Relaxed point defects in BiSc3S6 (Ia-3)

Each is one defect in a periodic cell, named by the atoms that it adds and removes. Nearby atoms may have rearranged, and its site needn't be the most stable one. Unless it was free, the lattice is the bulk crystal's, which may come from another functional.

One S vacancy (Bi8S47Sc24, charge +2), relaxed in r2SCAN:
79
Lattice="0 0 -12.2504 0 12.2504 0 12.2504 0 0" pbc="T T T"
Sc 9.195 6.669 -12.246
Sc 6.134 3.057 -11.701
Sc 12.237 9.171 -11.673
S 7.995 4.739 -10.99
S 1.893 7.493 -10.964
S 4.822 10.245 -10.969
S 10.35 10.857 -10.998
S 4.25 1.356 -10.92
S 10.998 1.885 -10.855
S 7.382 8.016 -10.888
S 1.373 4.159 -10.784
S 7.513 1.243 -10.402
S 4.767 4.906 -10.398
S 10.895 7.314 -10.385
S 1.347 11.042 -10.402
Sc 5.68 11.999 -9.491
Bi 9.202 3.057 -9.179
Sc 6.672 6.166 -9.208
Bi 9.223 9.138 -9.174
Bi 2.998 9.246 -9.15
Sc 11.67 12.233 -9.186
Bi 3.086 3.132 -9.143
Sc 0.576 6.155 -9.143
S 7.543 10.989 -8.055
S 1.396 1.289 -8
S 10.844 4.882 -7.996
S 4.73 7.443 -8.017
S 7.209 4.166 -7.504
S 1.224 8.016 -7.484
S 11.024 10.372 -7.49
S 4.325 11.166 -7.48
S 10.389 1.374 -7.357
S 1.85 4.775 -7.315
S 7.96 7.471 -7.347
Sc 12.223 3.074 -6.669
Sc 6.117 9.242 -6.715
Sc 9.178 5.551 -6.124
Sc 3.077 6.729 -6.117
Sc 9.204 11.692 -6.13
Sc 2.781 0.432 -6.024
Sc 12.19 9.138 -5.541
Sc 6.29 3.248 -5.403
S 8.03 1.419 -4.877
S 4.287 4.783 -4.899
S 10.361 7.467 -4.877
S 1.839 10.783 -4.86
S 4.889 8.043 -4.756
S 7.362 10.406 -4.783
S 1.133 1.849 -4.687
S 11.012 4.263 -4.735
S 4.736 1.278 -4.618
S 7.584 4.948 -4.154
S 1.379 7.333 -4.242
S 10.863 11.004 -4.246
Sc 6.655 0.024 -3.13
Bi 3.091 3.055 -3.119
Sc 5.558 6.163 -3.058
Bi 9.187 9.189 -3.072
Bi 9.255 3.039 -3.013
Sc 11.703 6.112 -3.03
Bi 3.069 9.142 -3.022
Sc 0.549 12.207 -3.016
S 7.51 7.357 -1.876
S 4.729 11.058 -1.926
S 10.902 1.21 -1.829
S 1.411 4.845 -1.841
S 7.345 1.87 -1.404
S 4.896 4.238 -1.408
S 10.995 8.005 -1.379
S 1.236 10.344 -1.36
S 1.922 1.372 -1.257
S 7.988 10.9 -1.294
S 10.436 4.721 -1.184
S 4.268 7.503 -1.23
Sc 6.174 9.189 -0.633
Sc 0.033 3.007 -0.545
Sc 9.172 0.548 -0.003
Sc 3.116 5.561 -0.015
Sc 3.032 11.691 -0.032

One Sc vacancy (Bi8S48Sc23, charge -3), relaxed in r2SCAN:
79
Lattice="0 0 -12.2504 0 12.2504 0 12.2504 0 0" pbc="T T T"
Sc 9.234 0.562 -12.229
Sc 3.085 5.531 -12.207
Sc 9.175 6.685 -12.215
Sc 3.033 11.657 -12.198
Sc 6.164 3.082 -11.651
Sc 12.247 9.236 -11.689
S 10.348 10.773 -11.255
S 4.251 1.388 -10.999
S 10.921 1.953 -10.976
S 8.061 4.721 -10.961
S 1.875 7.463 -11.032
S 7.361 7.993 -10.893
S 4.947 10.39 -10.894
S 1.261 4.215 -10.846
S 7.503 1.212 -10.377
S 4.783 4.892 -10.374
S 10.884 7.379 -10.361
S 1.405 10.991 -10.407
Bi 3.025 9.245 -9.277
Sc 5.562 0.001 -9.19
Sc 0.583 6.123 -9.193
Sc 6.726 6.122 -9.191
Bi 9.291 9.334 -9.25
Bi 9.289 2.919 -9.128
Bi 3.024 3.001 -9.105
S 1.407 1.258 -7.97
S 10.889 4.87 -8.014
S 4.788 7.354 -8.005
S 7.506 11.042 -8.007
S 4.94 1.861 -7.483
S 7.358 4.255 -7.487
S 1.258 8.031 -7.542
S 1.882 4.788 -7.354
S 8.062 7.522 -7.425
S 10.934 10.312 -7.415
S 4.256 10.859 -7.383
S 10.351 1.487 -7.12
Sc 0.003 3.016 -6.686
Sc 6.167 9.166 -6.733
Sc 3.031 0.589 -6.182
Sc 9.174 5.562 -6.163
Sc 3.085 6.72 -6.174
Sc 9.237 11.692 -6.155
Sc 12.187 9.197 -5.593
Sc 6.123 3.087 -5.541
S 7.926 1.364 -4.853
S 4.225 4.761 -4.872
S 10.348 7.486 -4.865
S 1.862 10.874 -4.917
S 4.904 8.009 -4.765
S 7.365 10.377 -4.768
S 1.233 1.879 -4.712
S 11.015 4.273 -4.741
S 1.365 7.343 -4.302
S 4.703 1.259 -4.241
S 7.493 4.907 -4.25
S 10.879 11.006 -4.207
Sc 6.637 -0.001 -3.068
Bi 9.177 3.055 -3.079
Sc 5.54 6.128 -3.066
Sc 11.681 6.127 -3.065
Bi 3.035 9.187 -3.101
Bi 9.178 9.196 -3.05
Sc 0.579 12.245 -3.064
Bi 3.037 3.061 -3.029
S 10.88 1.244 -1.926
S 7.495 7.343 -1.882
S 4.705 10.988 -1.889
S 1.37 4.908 -1.835
S 7.359 1.871 -1.368
S 4.908 4.248 -1.369
S 11.012 7.978 -1.384
S 1.235 10.366 -1.411
S 10.354 4.765 -1.267
S 4.227 7.494 -1.255
S 7.93 10.888 -1.279
S 1.861 1.368 -1.216
Sc 6.128 9.163 -0.588
Sc 12.19 3.051 -0.544

One Bi vacancy (Bi7S48Sc24, charge -3), relaxed in r2SCAN:
79
Lattice="0 0 -12.2504 0 12.2504 0 12.2504 0 0" pbc="T T T"
Sc 9.196 0.577 -12.241
Sc 9.213 6.69 -12.223
Sc 3.133 11.746 -12.194
Sc 3.068 5.479 -12.114
Sc 0.014 9.188 -11.674
Sc 5.993 3.059 -11.61
S 4.194 1.406 -11.001
S 8.012 4.735 -11.033
S 1.884 7.489 -11.005
S 10.395 10.883 -10.998
S 11.004 1.866 -10.866
S 7.376 7.996 -10.89
S 4.907 10.366 -10.864
S 1.258 4.186 -10.844
S 7.496 1.244 -10.373
S 10.897 7.357 -10.365
S 1.389 10.997 -10.385
S 4.724 4.869 -10.317
Sc 6.634 6.063 -9.257
Sc 5.487 0.135 -9.192
Bi 9.189 3.063 -9.189
Sc 0.65 5.985 -9.188
Bi 3.068 9.186 -9.186
Bi 9.19 9.186 -9.19
Sc 11.752 0.057 -9.122
S 1.413 1.25 -8.063
S 10.892 4.876 -8.006
S 4.747 7.371 -7.994
S 7.487 11.015 -8.012
S 4.877 1.934 -7.537
S 7.379 4.256 -7.51
S 1.223 8.004 -7.516
S 11.006 10.374 -7.49
S 1.94 4.713 -7.38
S 7.989 7.489 -7.38
S 4.252 10.885 -7.374
S 10.372 1.387 -7.349
Sc 0.142 3.058 -6.77
Sc 6.119 9.182 -6.706
Sc 3.07 0.641 -6.264
Sc 3 6.627 -6.188
Sc 9.172 11.683 -6.155
Sc 9.19 5.546 -6.137
Sc 6.068 2.993 -5.624
Sc 0.032 9.205 -5.561
S 8.003 1.362 -4.878
S 4.263 4.74 -4.879
S 10.375 7.504 -4.895
S 1.89 10.89 -4.894
S 1.252 1.877 -4.763
S 11.02 4.237 -4.768
S 4.874 7.983 -4.762
S 7.358 10.37 -4.748
S 7.496 4.869 -4.269
S 1.366 7.37 -4.254
S 4.742 1.218 -4.245
S 10.874 11.018 -4.249
Sc 0.582 0.009 -3.063
Bi 3.07 3.061 -3.067
Bi 9.192 3.06 -3.062
Sc 5.552 6.112 -3.068
Sc 11.689 6.095 -3.084
Bi 3.066 9.185 -3.065
Bi 9.189 9.189 -3.062
Sc 6.696 0.026 -3.044
S 10.89 1.252 -1.862
S 1.395 4.901 -1.883
S 7.509 7.351 -1.88
S 4.766 11 -1.875
S 7.362 1.883 -1.36
S 4.884 4.243 -1.367
S 11.025 8.002 -1.383
S 1.258 10.389 -1.367
S 1.872 1.384 -1.255
S 10.382 4.761 -1.249
S 4.244 7.481 -1.235
S 8.006 10.87 -1.23
Sc 6.102 9.166 -0.569
Sc 0.063 3.128 -0.504

One interstitial S atom (Bi8S49Sc24, charge -2), relaxed in r2SCAN:
81
Lattice="0 0 -12.2504 0 12.2504 0 12.2504 0 0" pbc="T T T"
Sc 9.137 0.595 -12.221
Sc 3.091 5.547 -12.246
Sc 2.827 11.769 -12.066
Sc 6.139 3.109 -11.693
Sc 0.032 9.134 -11.654
S 1.153 1.149 -11.101
S 4.407 1.359 -11.097
S 10.436 10.931 -11.092
S 7.983 4.779 -10.99
S 1.916 7.472 -11.014
S 10.666 2.124 -10.905
S 1.158 4.402 -10.889
S 7.37 8.038 -10.888
S 4.839 10.395 -10.861
S 4.703 4.838 -10.35
S 10.862 7.362 -10.36
S 7.476 1.237 -10.338
S 1.347 10.662 -10.124
Sc 11.773 0.182 -9.426
Bi 2.845 2.838 -9.41
Sc 5.55 0.002 -9.163
Sc 6.665 6.164 -9.225
Bi 3.165 9.055 -9.174
Bi 9.251 9.265 -9.196
Bi 9.059 3.076 -9.088
Sc 0.56 6.134 -9.141
S 10.835 4.906 -7.976
S 7.509 11.023 -7.988
S 4.819 7.259 -7.862
S 1.364 1.153 -7.847
S 4.843 1.898 -7.551
S 1.264 7.978 -7.472
S 11.044 10.411 -7.521
S 10.401 1.389 -7.414
S 7.264 4.388 -7.435
S 1.904 4.699 -7.412
S 8.07 7.545 -7.412
S 4.278 10.829 -7.344
Sc 0.008 3.086 -6.703
Sc 6.162 9.165 -6.664
Sc 9.229 11.691 -6.156
Sc 3.113 0.555 -6.115
Sc 9.17 5.586 -6.092
Sc 3.029 6.66 -6.086
Sc 6.169 3.025 -5.59
Sc 12.246 9.193 -5.576
S 4.394 4.817 -4.992
S 8.043 1.362 -4.885
S 10.375 7.502 -4.861
S 1.894 10.857 -4.889
S 1.241 1.911 -4.777
S 11.028 4.262 -4.744
S 4.841 8.066 -4.705
S 7.394 10.368 -4.747
S 4.785 1.259 -4.273
S 10.887 11.012 -4.271
S 7.55 4.837 -4.184
S 1.367 7.365 -4.211
Bi 3.084 3.163 -3.197
Sc 0.599 0.027 -3.116
Sc 5.592 6.158 -3.085
Sc 6.68 12.239 -3.057
Bi 9.269 3.053 -3.004
Sc 11.698 6.094 -3.025
Bi 3.058 9.246 -2.986
Bi 9.211 9.205 -3.044
S 1.394 4.835 -1.854
S 7.508 7.389 -1.881
S 10.936 1.158 -1.816
S 4.733 11.039 -1.839
S 2.13 1.343 -1.587
S 7.365 1.89 -1.393
S 4.911 4.274 -1.419
S 11.019 7.98 -1.367
S 1.163 10.432 -1.319
S 10.418 4.727 -1.21
S 4.267 7.506 -1.227
S 7.985 10.883 -1.237
Sc 6.099 9.225 -0.559
Sc 0.187 2.824 -0.48
Sc 9.198 6.674 -0.01

One interstitial S atom (Bi8S49Sc24, charge -1, atomic moments summing to 0.7 μB), relaxed in r2SCAN:
81
Lattice="0 0 -12.2504 0 12.2504 0 12.2504 0 0" pbc="T T T"
Sc 2.872 11.741 -12.133
Sc 6.103 3.085 -11.69
Sc 0.028 9.146 -11.652
S 0.801 1.117 -11.197
S 10.425 10.916 -11.064
S 4.277 1.374 -11.038
S 7.982 4.753 -11.006
S 1.905 7.479 -11.022
S 10.788 2.071 -10.858
S 1.198 4.37 -10.888
S 7.371 8.025 -10.887
S 4.859 10.402 -10.881
S 7.467 1.245 -10.367
S 10.866 7.361 -10.359
S 4.72 4.857 -10.348
S 1.419 10.729 -10.166
Sc 11.747 0.081 -9.307
Bi 2.93 2.982 -9.272
Sc 0.563 6.141 -9.161
Sc 6.694 6.163 -9.217
Bi 3.179 9.058 -9.185
Bi 9.229 9.247 -9.197
Sc 5.539 12.244 -9.174
Bi 9.064 3.091 -9.078
S 10.843 4.89 -7.985
S 7.506 11.023 -7.991
S 1.382 1.181 -7.89
S 4.834 7.253 -7.871
S 4.864 1.896 -7.535
S 7.303 4.348 -7.45
S 1.279 7.995 -7.488
S 11.041 10.39 -7.514
S 10.377 1.378 -7.394
S 1.878 4.727 -7.374
S 8.068 7.532 -7.396
S 4.275 10.831 -7.355
Sc 12.249 3.062 -6.699
Sc 6.165 9.167 -6.666
Sc 3.105 0.551 -6.121
Sc 9.201 5.585 -6.088
Sc 3.052 6.685 -6.086
Sc 9.218 11.678 -6.142
Sc 6.169 3.023 -5.57
Sc 0.017 9.19 -5.572
S 4.391 4.811 -4.991
S 8.037 1.358 -4.877
S 10.387 7.507 -4.861
S 1.903 10.86 -4.883
S 1.247 1.898 -4.777
S 11.036 4.256 -4.739
S 4.855 8.064 -4.704
S 7.391 10.365 -4.74
S 4.779 1.252 -4.267
S 10.896 11.012 -4.269
S 7.552 4.852 -4.207
S 1.375 7.369 -4.223
Bi 3.098 3.154 -3.193
Sc 0.6 0.023 -3.111
Sc 5.598 6.157 -3.083
Sc 6.679 12.241 -3.056
Bi 9.25 3.055 -3.02
Sc 11.705 6.106 -3.031
Bi 3.061 9.229 -2.997
Bi 9.22 9.203 -3.044
S 1.416 4.874 -1.878
S 7.519 7.383 -1.879
S 10.919 1.18 -1.832
S 4.722 11.043 -1.831
S 2.11 1.376 -1.538
S 7.361 1.887 -1.387
S 4.911 4.268 -1.416
S 11.023 7.981 -1.36
S 1.168 10.428 -1.331
S 10.428 4.722 -1.21
S 4.275 7.503 -1.229
S 7.991 10.881 -1.235
Sc 0.148 2.925 -0.569
Sc 6.106 9.216 -0.564
Sc 9.141 0.577 -0.003
Sc 3.089 5.55 -0.002
Sc 9.2 6.67 -0.005

One interstitial Bi atom (Bi9S48Sc24, charge +3), relaxed in r2SCAN:
81
Lattice="0 0 -12.2504 0 12.2504 0 12.2504 0 0" pbc="T T T"
Sc 9.17 6.7 -12.232
Sc 3.296 11.615 -12.245
Sc 6.093 3.078 -11.678
Sc 12.246 8.955 -11.615
S 4.252 1.343 -11.014
S 7.993 4.731 -11.017
S 1.909 7.457 -10.979
S 10.33 10.85 -10.98
S 1.237 4.248 -10.906
S 7.361 7.986 -10.861
S 10.983 1.921 -10.85
S 4.959 10.322 -10.841
S 4.725 4.874 -10.363
S 7.459 1.269 -10.34
S 10.843 7.292 -10.323
S 1.402 10.982 -10.327
Bi 3.053 3.05 -9.198
Sc 0.572 6.091 -9.17
Sc 6.679 6.107 -9.223
Sc 5.55 12.232 -9.169
Bi 9.116 3.11 -9.124
Bi 3.127 9.114 -9.138
Bi 9.139 9.123 -9.114
Sc 11.619 0 -8.957
S 1.345 1.235 -7.999
S 10.864 4.887 -7.986
S 4.761 7.356 -7.977
S 7.519 11.017 -7.991
S 4.876 1.887 -7.526
S 7.359 4.27 -7.489
S 1.234 7.991 -7.517
S 10.981 10.339 -7.457
S 1.888 4.722 -7.375
S 7.979 7.488 -7.356
S 4.264 10.861 -7.36
S 10.326 1.406 -7.293
Sc 12.235 3.079 -6.7
Sc 6.142 9.223 -6.677
Sc 3.081 0.57 -6.158
Sc 9.224 5.571 -6.108
Sc 3.028 6.675 -6.141
Sc 9.174 11.678 -6.091
Sc 6.111 3.026 -5.571
Sc 0.018 9.168 -5.548
S 1.929 10.84 -4.956
S 7.99 1.387 -4.888
S 4.273 4.758 -4.892
S 10.364 7.526 -4.874
S 1.273 1.908 -4.791
S 4.895 7.976 -4.76
S 11.019 4.256 -4.731
S 7.377 10.362 -4.722
S 4.734 1.232 -4.257
S 7.491 4.892 -4.271
S 1.389 7.359 -4.262
S 10.908 11.013 -4.249
Sc 0.638 12.244 -3.294
Sc 6.702 0.017 -3.079
Bi 3.114 3.125 -3.134
Bi 9.125 3.133 -3.111
Sc 11.68 6.157 -3.078
Bi 3.138 9.136 -3.126
Bi 9.2 9.197 -3.051
Sc 5.573 6.139 -3.025
S 10.852 1.269 -1.923
S 1.408 4.954 -1.926
S 7.527 7.375 -1.886
S 4.794 10.978 -1.908
S 7.295 1.926 -1.407
S 4.89 4.261 -1.387
S 1.269 10.323 -1.398
S 1.926 1.396 -1.269
S 10.341 4.792 -1.27
S 11.014 7.998 -1.342
S 4.259 7.517 -1.231
S 8.001 10.906 -1.235
Sc 0.001 3.294 -0.633
Sc 6.16 9.17 -0.571
Sc 8.958 0.634 -0.002
Sc 3.081 5.548 -0.017
Bi 0.003 12.249 -0.002

S in place of one Sc atom (Bi8S49Sc23, charge +1), loosely relaxed in r2SCAN:
80
Lattice="0 0 -12.2504 0 12.2504 0 12.2504 0 0" pbc="T T T"
Sc 3.018 11.656 -12.213
Sc 6.06 3.058 -11.697
Sc 0.118 9.126 -11.674
S 7.936 4.793 -11.083
S 4.205 1.362 -11.007
S 1.891 7.472 -11.008
S 10.982 1.89 -10.941
S 1.228 4.239 -10.89
S 4.875 10.363 -10.856
S 7.392 8.011 -10.837
S 10.195 11.108 -10.704
S 7.449 1.281 -10.4
S 4.72 4.873 -10.368
S 10.885 7.393 -10.382
S 1.316 10.96 -10.397
Bi 9.168 3.14 -9.373
Sc 5.539 0.01 -9.19
Bi 3.011 3.012 -9.175
Sc 0.554 6.091 -9.196
Sc 6.639 6.098 -9.161
Bi 3.017 9.234 -9.199
Bi 9.116 9.081 -9.095
S 11.288 12.123 -9.046
S 1.352 1.247 -7.966
S 10.88 4.837 -8.021
S 4.723 7.369 -8.002
S 7.469 10.962 -7.995
S 10.236 1.182 -7.618
S 11.065 10.516 -7.569
S 4.89 1.883 -7.513
S 7.39 4.23 -7.529
S 1.207 7.985 -7.489
S 1.88 4.758 -7.357
S 4.227 10.883 -7.37
S 7.937 7.462 -7.292
Sc 0.09 3.067 -6.724
Sc 6.066 9.183 -6.679
Sc 3.046 0.588 -6.15
Sc 9.206 5.527 -6.135
Sc 3.086 6.693 -6.121
Sc 9.084 11.625 -6.08
Sc 6.123 3.081 -5.587
Sc 0.142 9.127 -5.497
S 8.065 1.393 -4.97
S 4.257 4.747 -4.887
S 10.423 7.505 -4.933
S 1.923 10.868 -4.866
S 11.027 4.226 -4.778
S 1.227 1.864 -4.74
S 4.897 7.985 -4.736
S 7.329 10.35 -4.702
S 4.797 1.236 -4.27
S 7.513 4.894 -4.267
S 10.887 10.971 -4.326
S 1.432 7.359 -4.199
Sc 6.718 0.007 -3.055
Bi 3.076 3.033 -3.073
Bi 9.211 3.08 -3.079
Sc 5.573 6.119 -3.055
Sc 11.702 6.103 -3.078
Bi 9.228 9.166 -3.072
Sc 0.566 12.233 -3.078
Bi 3.129 9.208 -3.027
S 10.868 1.223 -1.918
S 1.386 4.865 -1.898
S 7.518 7.372 -1.86
S 4.806 11.036 -1.835
S 7.34 1.912 -1.423
S 4.876 4.249 -1.39
S 11.042 8.003 -1.381
S 1.242 10.35 -1.388
S 1.879 1.341 -1.261
S 10.386 4.746 -1.253
S 4.289 7.509 -1.207
S 8.115 10.864 -1.17
Sc 0.016 3.034 -0.593
Sc 6.155 9.208 -0.54
Sc 9.146 0.679 -0.035
Sc 3.069 5.536 -0.012
Sc 9.22 6.708 -0.024

S in place of one Sc atom (Bi8S49Sc23, charge -1), relaxed in r2SCAN:
80
Lattice="0 0 -12.2504 0 12.2504 0 12.2504 0 0" pbc="T T T"
Sc 3.106 5.493 -12.222
Sc 9.199 6.669 -12.195
Sc 3.085 11.624 -12.205
Sc 0.179 9.132 -11.705
Sc 6.122 3.084 -11.639
S 10.486 11.002 -11.29
S 4.235 1.371 -10.987
S 10.786 2.018 -10.982
S 1.917 7.4 -11.008
S 1.238 4.178 -10.86
S 8.065 4.698 -10.941
S 7.396 8 -10.889
S 4.977 10.364 -10.882
S 7.476 1.218 -10.382
S 4.773 4.888 -10.361
S 1.484 10.876 -10.41
S 10.908 7.438 -10.344
S 11.13 0.24 -9.967
Sc 0.566 6.11 -9.176
Sc 6.719 6.147 -9.241
Bi 3.104 9.169 -9.242
Sc 5.55 12.233 -9.191
Bi 3.027 2.983 -9.093
Bi 9.257 9.281 -9.113
Bi 9.106 2.973 -8.933
S 1.39 1.254 -7.961
S 10.86 4.87 -7.993
S 4.825 7.32 -7.958
S 7.505 11.065 -7.964
S 4.94 1.851 -7.483
S 1.268 8.019 -7.537
S 7.316 4.329 -7.436
S 1.883 4.783 -7.359
S 8.096 7.548 -7.438
S 10.958 10.364 -7.426
S 4.242 10.84 -7.381
S 10.334 1.553 -7.018
Sc 0.033 3.039 -6.659
Sc 6.146 9.189 -6.71
Sc 3.02 0.573 -6.178
Sc 3.082 6.702 -6.153
Sc 9.221 5.579 -6.099
Sc 9.234 11.711 -6.111
Sc 12.219 9.208 -5.592
Sc 6.112 3.05 -5.513
S 4.242 4.741 -4.866
S 1.867 10.868 -4.908
S 7.944 1.367 -4.817
S 10.37 7.502 -4.848
S 4.922 7.987 -4.758
S 1.239 1.872 -4.695
S 11.046 4.301 -4.695
S 7.374 10.362 -4.748
S 4.718 1.205 -4.255
S 1.367 7.351 -4.284
S 7.51 4.896 -4.24
S 10.88 11.001 -4.198
Bi 3.091 3.025 -3.057
Bi 9.218 3.075 -3.077
Sc 5.561 6.12 -3.053
Bi 3.066 9.174 -3.109
Bi 9.183 9.179 -3.065
Sc 0.574 12.23 -3.061
Sc 6.648 12.219 -3.067
Sc 11.704 6.149 -3.018
S 10.879 1.247 -1.872
S 1.423 4.893 -1.883
S 7.518 7.327 -1.862
S 4.741 10.964 -1.88
S 7.279 1.904 -1.422
S 4.918 4.242 -1.366
S 1.27 10.349 -1.417
S 10.999 8.011 -1.336
S 1.891 1.338 -1.222
S 10.417 4.73 -1.188
S 4.229 7.479 -1.247
S 7.968 10.858 -1.24
Sc 0.097 3.076 -0.625
Sc 6.117 9.13 -0.577
Sc 9.01 0.621 -0.114

S in place of one Sc atom (Bi8S49Sc23, charge -3), loosely relaxed in r2SCAN:
80
Lattice="0 0 -12.2504 0 12.2504 0 12.2504 0 0" pbc="T T T"
Sc 9.256 0.627 -12.23
Sc 3.127 5.51 -12.207
Sc 9.223 6.698 -12.189
Sc 3.07 11.655 -12.185
S 10.913 10.988 -12.094
Sc 0.255 9.087 -11.758
Sc 6.169 3.101 -11.62
S 4.242 1.391 -10.977
S 10.877 2.167 -11.045
S 2.008 7.423 -10.951
S 8.075 4.752 -10.929
S 1.28 4.243 -10.846
S 7.389 7.991 -10.847
S 4.964 10.398 -10.844
S 10.948 7.475 -10.37
S 1.428 10.934 -10.41
S 7.456 1.289 -10.339
S 4.793 4.89 -10.341
S 10.179 11.477 -10.257
Sc 5.58 0.034 -9.163
Sc 0.59 6.133 -9.161
Sc 6.721 6.121 -9.155
Bi 3.059 9.269 -9.196
Bi 9.266 2.943 -9.101
Bi 3.008 3 -9.101
Bi 9.241 9.264 -9.082
S 1.393 1.252 -7.967
S 10.882 4.9 -8.006
S 4.785 7.365 -7.982
S 7.502 11.04 -7.927
S 4.928 1.881 -7.461
S 7.365 4.249 -7.466
S 1.262 8.037 -7.504
S 1.881 4.785 -7.338
S 7.997 7.496 -7.306
S 10.89 10.251 -7.281
S 4.27 10.883 -7.335
S 10.351 1.476 -7.106
Sc 12.243 3.017 -6.682
Sc 6.146 9.178 -6.668
Sc 3.023 0.606 -6.168
Sc 3.092 6.707 -6.161
Sc 9.188 5.561 -6.123
Sc 9.236 11.708 -6.071
Sc 6.121 3.092 -5.523
Sc 12.202 9.184 -5.509
S 1.864 10.893 -4.905
S 7.924 1.378 -4.817
S 4.221 4.749 -4.844
S 10.345 7.493 -4.814
S 4.954 7.957 -4.757
S 1.244 1.894 -4.702
S 11.024 4.273 -4.736
S 7.378 10.374 -4.688
S 7.484 4.939 -4.257
S 1.408 7.353 -4.272
S 4.716 1.244 -4.224
S 10.892 11.007 -4.128
Bi 9.171 3.093 -3.067
Sc 11.712 6.125 -3.07
Bi 3.111 9.204 -3.13
Sc 0.592 0.021 -3.045
Sc 6.66 0.012 -3.007
Bi 3.057 3.041 -3.012
Sc 5.56 6.117 -3.037
Bi 9.184 9.203 -2.975
S 10.893 1.349 -1.989
S 4.736 10.994 -1.857
S 1.413 4.927 -1.843
S 7.511 7.341 -1.83
S 1.344 10.328 -1.456
S 4.927 4.24 -1.356
S 11.077 7.946 -1.384
S 7.365 1.899 -1.345
S 10.359 4.804 -1.282
S 4.234 7.499 -1.25
S 1.861 1.356 -1.189
S 7.91 10.884 -1.182
Sc 12.212 3.113 -0.585
Sc 6.133 9.159 -0.532

S in place of one Sc atom (Bi8S49Sc23, charge -5), loosely relaxed in r2SCAN:
80
Lattice="0 0 -12.2504 0 12.2504 0 12.2504 0 0" pbc="T T T"
Sc 3.131 5.51 -12.207
Sc 3.008 11.654 -12.202
Sc 9.344 0.492 -12.132
Sc 9.212 6.664 -12.11
Sc 0.155 9.051 -11.752
Sc 6.202 3.177 -11.659
S 10.628 2.508 -11.234
S 4.194 1.398 -11.01
S 1.984 7.399 -10.952
S 1.28 4.213 -10.876
S 8.096 4.753 -10.916
S 7.388 8.054 -10.856
S 4.898 10.398 -10.868
S 7.331 1.282 -10.415
S 4.813 4.929 -10.353
S 1.326 10.929 -10.44
S 10.912 7.466 -10.276
S 10.281 12.181 -9.857
Bi 9.348 9.801 -9.361
Sc 5.518 0.037 -9.191
Sc 0.526 6.093 -9.171
Sc 6.817 6.158 -9.167
Bi 3.014 9.26 -9.214
Bi 3.032 3.017 -9.133
Bi 9.368 2.385 -8.947
S 10.872 4.742 -8.071
S 1.416 1.262 -8.004
S 4.835 7.404 -7.993
S 7.473 11.101 -7.89
S 4.926 1.887 -7.484
S 7.431 4.23 -7.483
S 1.247 8.015 -7.518
S 1.923 4.807 -7.354
S 8.128 7.571 -7.435
S 4.277 10.866 -7.34
S 10.818 10.166 -7.231
S 10.502 1.415 -6.693
Sc 0.049 3.055 -6.673
Sc 6.261 9.156 -6.646
Sc 3.03 0.592 -6.192
Sc 9.229 5.618 -6.185
Sc 3.127 6.725 -6.188
Sc 9.213 11.613 -5.953
Sc 6.16 3.132 -5.566
Sc 12.148 9.087 -5.499
S 7.841 1.331 -4.883
S 4.27 4.785 -4.853
S 1.85 10.872 -4.939
S 11.043 4.277 -4.8
S 4.957 7.988 -4.755
S 1.287 1.907 -4.703
S 10.285 7.52 -4.712
S 7.451 10.289 -4.582
S 4.688 1.264 -4.268
S 1.422 7.299 -4.332
S 7.539 4.918 -4.249
S 10.943 10.967 -4.095
Sc 11.732 6.058 -3.19
Sc 0.632 0.01 -3.062
Sc 6.594 0.017 -3.089
Bi 9.191 3.016 -3.081
Bi 3.062 9.212 -3.132
Bi 3.078 3.067 -3.03
Sc 5.634 6.16 -3.047
Bi 9.458 9.385 -2.452
S 10.936 1.244 -1.938
S 1.433 4.926 -1.862
S 4.633 10.999 -1.902
S 7.568 7.394 -1.804
S 1.297 10.336 -1.451
S 7.405 1.929 -1.381
S 4.949 4.278 -1.379
S 10.316 4.775 -1.416
S 11.3 7.684 -1.353
S 4.228 7.491 -1.271
S 1.888 1.376 -1.222
S 7.649 11.054 -1.148
Sc 12.202 3.135 -0.652
Sc 6.098 9.134 -0.539
S 10.368 10.385 -0.032
